Relaxed structures: Sc6MnAs2

Films of Sc6MnAs2 with (10-10) faces were cut to different thicknesses. Each has the bulk's composition, and bare surfaces. Indices refer to the conventional cell of the ordered crystal (P-62m). The in-plane lattice was held at the bulk's, and all atoms relaxed.

The (10-10) surface of Sc6MnAs2 (P-62m), 6.2 Å film, relaxed in r2SCAN:
9
Lattice="7.2739 0 0 0 3.8844 0 0 0 18.0514" pbc="T T F"
Sc 1.882 0 6.689
As 0.048 1.942 7.078
Sc 4.605 1.942 7.426
Mn 3.728 0 9.026
Sc 6.632 0 9.026
Sc 2.03 1.942 9.026
Sc 4.605 1.942 10.625
As 0.048 1.942 10.973
Sc 1.882 0 11.363

The (10-10) surface of Sc6MnAs2 (P-62m), 6.2 Å film, relaxed in PBEsol:
9
Lattice="7.2123 0 0 0 3.8234 0 0 0 18.0514" pbc="T T F"
Sc 1.873 0 6.705
As 0.041 1.912 7.094
Sc 4.565 1.912 7.443
Mn 3.705 0 9.026
Sc 6.569 0 9.026
Sc 2.01 1.912 9.026
Sc 4.565 1.912 10.608
As 0.041 1.912 10.957
Sc 1.873 0 11.346

The (10-10) surface of Sc6MnAs2 (P-62m), 6.2 Å film, relaxed in r2SCAN+rVV10:
9
Lattice="7.2546 0 0 0 3.8689 0 0 0 18.0514" pbc="T T F"
Sc 1.881 0 6.681
As 0.046 1.934 7.081
Sc 4.592 1.934 7.422
Mn 3.718 0 9.026
Sc 6.614 0 9.026
Sc 2.02 1.934 9.026
Sc 4.592 1.934 10.629
As 0.046 1.934 10.971
Sc 1.881 0 11.37

The (10-10) surface of Sc6MnAs2 (P-62m), 12.5 Å film, relaxed in r2SCAN:
18
Lattice="7.2739 0 0 0 3.8844 0 0 0 24.2975" pbc="T T F"
Sc 1.853 0 6.7
As 0.016 1.942 7.107
Sc 4.571 1.942 7.324
Mn 3.67 0 8.873
Sc 6.613 0 9.048
Sc 1.957 1.942 9.052
Sc 4.538 1.942 10.444
As 0.034 1.942 11.131
Sc 2.207 0 11.561
Sc 5.844 0 12.736
As 3.671 1.942 13.167
Sc 0.901 1.942 13.853
Sc 2.976 0 15.249
Sc 5.594 1.942 15.245
Mn 0.033 0 15.424
Sc 0.934 1.942 16.973
As 3.653 1.942 17.191
Sc 5.49 0 17.597

The (10-10) surface of Sc6MnAs2 (P-62m), 12.5 Å film, relaxed in PBEsol:
18
Lattice="7.2123 0 0 0 3.8234 0 0 0 24.2975" pbc="T T F"
Sc 1.853 0 6.739
As 0.015 1.912 7.148
Sc 4.529 1.912 7.363
Mn 3.649 0 8.895
Sc 6.554 0 9.07
Sc 1.939 1.912 9.079
Sc 4.499 1.912 10.46
As 0.031 1.912 11.14
Sc 2.175 0 11.578
Sc 5.782 0 12.719
As 3.637 1.912 13.157
Sc 0.893 1.912 13.837
Sc 2.947 0 15.228
Sc 5.545 1.912 15.218
Mn 0.043 0 15.403
Sc 0.922 1.912 16.934
As 3.621 1.912 17.15
Sc 5.459 0 17.559

The (10-10) surface of Sc6MnAs2 (P-62m), 12.5 Å film, relaxed in r2SCAN+rVV10:
18
Lattice="7.2546 0 0 0 3.8689 0 0 0 24.2975" pbc="T T F"
Sc 1.851 0 6.7
As 0.014 1.934 7.119
Sc 4.558 1.934 7.328
Mn 3.662 0 8.883
Sc 6.596 0 9.057
Sc 1.95 1.934 9.059
Sc 4.527 1.934 10.451
As 0.034 1.934 11.134
Sc 2.2 0 11.564
Sc 5.827 0 12.733
As 3.662 1.934 13.164
Sc 0.9 1.934 13.846
Sc 2.969 0 15.241
Sc 5.577 1.934 15.239
Mn 0.034 0 15.414
Sc 0.93 1.934 16.969
As 3.641 1.934 17.178
Sc 5.479 0 17.597

The (10-10) surface of Sc6MnAs2 (P-62m), 18.7 Å film, relaxed in r2SCAN:
27
Lattice="7.2739 0 0 0 3.8844 0 0 0 30.5436" pbc="T T F"
Sc 1.831 0 6.675
As 7.269 1.942 7.08
Sc 4.547 1.942 7.294
Mn 3.646 0 8.841
Sc 6.587 0 9.018
Sc 1.933 1.942 9.034
Sc 4.515 1.942 10.413
As 0.001 1.942 11.094
Sc 2.209 0 11.537
Sc 5.831 0 12.732
As 3.689 1.942 13.164
Sc 0.916 1.942 13.759
Mn 0.05 0 15.272
Sc 2.984 0 15.272
Sc 5.578 1.942 15.272
Sc 0.916 1.942 16.785
As 3.689 1.942 17.379
Sc 5.831 0 17.812
Sc 2.209 0 19.006
As 0.001 1.942 19.449
Sc 4.515 1.942 20.131
Sc 6.587 0 21.525
Sc 1.933 1.942 21.51
Mn 3.646 0 21.703
Sc 4.547 1.942 23.25
As 7.269 1.942 23.463
Sc 1.831 0 23.869

The (10-10) surface of Sc6MnAs2 (P-62m), 18.7 Å film, relaxed in PBEsol:
27
Lattice="7.2123 0 0 0 3.8234 0 0 0 30.5436" pbc="T T F"
Sc 1.834 0 6.74
As 7.209 1.912 7.148
Sc 4.508 1.912 7.362
Mn 3.63 0 8.894
Sc 6.531 0 9.066
Sc 1.92 1.912 9.085
Sc 4.482 1.912 10.458
As 0.004 1.912 11.128
Sc 2.177 0 11.579
Sc 5.776 0 12.749
As 3.649 1.912 13.179
Sc 0.901 1.912 13.772
Mn 0.039 0 15.272
Sc 2.957 0 15.272
Sc 5.519 1.912 15.272
Sc 0.901 1.912 16.771
As 3.649 1.912 17.364
Sc 5.776 0 17.795
Sc 2.177 0 18.965
As 0.004 1.912 19.415
Sc 4.482 1.912 20.085
Sc 6.531 0 21.478
Sc 1.92 1.912 21.458
Mn 3.63 0 21.65
Sc 4.508 1.912 23.182
As 7.209 1.912 23.396
Sc 1.834 0 23.803

The (10-10) surface of Sc6MnAs2 (P-62m), 18.7 Å film, relaxed in r2SCAN+rVV10:
27
Lattice="7.2546 0 0 0 3.8689 0 0 0 30.5436" pbc="T T F"
Sc 1.83 0 6.683
As 7.248 1.934 7.1
Sc 4.534 1.934 7.305
Mn 3.637 0 8.858
Sc 6.571 0 9.034
Sc 1.926 1.934 9.048
Sc 4.505 1.934 10.428
As 0.001 1.934 11.105
Sc 2.202 0 11.548
Sc 5.815 0 12.736
As 3.679 1.934 13.169
Sc 0.915 1.934 13.761
Mn 0.048 0 15.272
Sc 2.978 0 15.272
Sc 5.559 1.934 15.272
Sc 0.915 1.934 16.783
As 3.679 1.934 17.375
Sc 5.815 0 17.807
Sc 2.202 0 18.995
As 0.001 1.934 19.438
Sc 4.505 1.934 20.116
Sc 6.571 0 21.509
Sc 1.926 1.934 21.496
Mn 3.637 0 21.685
Sc 4.534 1.934 23.238
As 7.248 1.934 23.444
Sc 1.83 0 23.861
